Relaxed structures: YNi3AlB

One point defect at a time was put into YNi3AlB: Ni vacancy; Y vacancy (next to 6 Al, 12 Ni and 2 Y). The perfect cell has 36 atoms. Its lattice was held, and the atoms relaxed.

A neutral Ni vacancy in YNi3AlB (P6/mmm), 36-atom cell, relaxed in r2SCAN:
35
Lattice="-5.1779 0 -6.6524 2.5889 4.4842 -6.6524 2.5889 -4.4842 -6.6524" pbc="T T T"
Y 0.095 0 -16.736
Ni -1.291 -2.243 -15.274
Ni 2.595 0 -15.258
Ni -1.291 2.243 -15.274
Y -0.006 0 -13.376
Al -2.561 -1.522 -13.276
Al 2.56 -1.514 -13.276
Al -2.561 1.522 -13.276
Al 2.56 1.514 -13.276
Al 0.005 -3.028 -13.199
Al 0.005 3.028 -13.199
Ni -1.284 -2.18 -11.286
Ni 1.281 -2.184 -11.288
Ni -2.654 0 -11.342
Ni 2.655 0 -11.327
Ni -1.284 2.18 -11.286
Ni 1.281 2.184 -11.288
B -0.006 -3.037 -9.99
B -2.604 -1.466 -9.952
B 2.609 -1.48 -9.965
Y -0.012 0 -10.019
B -2.604 1.466 -9.952
B 2.609 1.48 -9.965
B -0.006 3.037 -9.99
Ni -1.301 -2.242 -8.632
Ni 1.295 -2.241 -8.634
Ni -2.623 0 -8.553
Ni 2.619 0 -8.602
Ni -1.301 2.242 -8.632
Ni 1.295 2.241 -8.634
Y 0.077 0 -6.794
Ni 1.296 -2.238 -4.681
Ni 1.296 2.238 -4.681
Y -0.092 0 -3.448
Y -0.066 0 -0.166

A neutral Ni vacancy in YNi3AlB (P6/mmm), 36-atom cell, relaxed in PBEsol:
35
Lattice="-5.1485 0 -6.643 2.5742 4.4587 -6.643 2.5742 -4.4587 -6.643" pbc="T T T"
Y 0.09 0 -16.71
Ni -1.281 -2.232 -15.246
Ni 2.579 0 -15.23
Ni -1.281 2.232 -15.246
Y -0.009 0 -13.359
Al -2.548 -1.516 -13.261
Al 2.544 -1.506 -13.258
Al -2.548 1.516 -13.261
Al 2.544 1.506 -13.258
Ni -1.278 -2.167 -11.271
Ni 1.274 -2.17 -11.271
Ni -2.639 0 -11.333
Ni 2.642 0 -11.311
Ni -1.278 2.167 -11.271
Ni 1.274 2.17 -11.271
B -0.007 -3.039 -9.988
Y -0.012 0 -10.004
B -0.007 3.039 -9.988
B -2.591 -1.451 -9.938
B 2.597 -1.472 -9.948
B -2.591 1.451 -9.938
B 2.597 1.472 -9.948
Ni -1.291 -2.229 -8.621
Ni 1.285 -2.231 -8.625
Ni 2.603 0 -8.587
Ni -1.291 2.229 -8.621
Ni 1.285 2.231 -8.625
Ni -2.604 0 -8.534
Y 0.078 0 -6.791
Al -2.568 -1.436 -6.527
Al -2.568 1.436 -6.527
Ni 1.29 -2.225 -4.676
Ni 1.29 2.225 -4.676
Y -0.085 0 -3.441
Y -0.067 0 -0.167

A neutral Y vacancy (next to 6 Al, 12 Ni and 2 Y) in YNi3AlB (P6/mmm), 36-atom cell, relaxed in r2SCAN:
{"group": "R-3m", "cell": {"a": 8.968, "c": 19.957}, "sites": [["Al", "18f", 0, 0.3113, 0], ["B", "18g", 0, 0.3318, 0.5], ["Ni", "18h", 0.0026, 0.5013, 0.9022], ["Ni", "18h", 0.0109, 0.5054, 0.2335], ["Ni", "18h", 0.014, 0.507, 0.4344], ["Y", "3b", 0, 0, 0.5], ["Y", "6c", 0, 0, 0.1506], ["Y", "6c", 0, 0, 0.328]]}

A neutral Y vacancy (next to 6 Al, 12 Ni and 2 Y) in YNi3AlB (P6/mmm), 36-atom cell, relaxed in PBEsol:
{"group": "R-3m", "cell": {"a": 8.917, "c": 19.929}, "sites": [["Al", "18f", 0, 0.3118, 0], ["B", "18g", 0, 0.3316, 0.5], ["Ni", "18h", 0.0026, 0.5013, 0.9024], ["Ni", "18h", 0.0109, 0.5055, 0.2336], ["Ni", "18h", 0.014, 0.507, 0.4343], ["Y", "3b", 0, 0, 0.5], ["Y", "6c", 0, 0, 0.1515], ["Y", "6c", 0, 0, 0.3281]]}
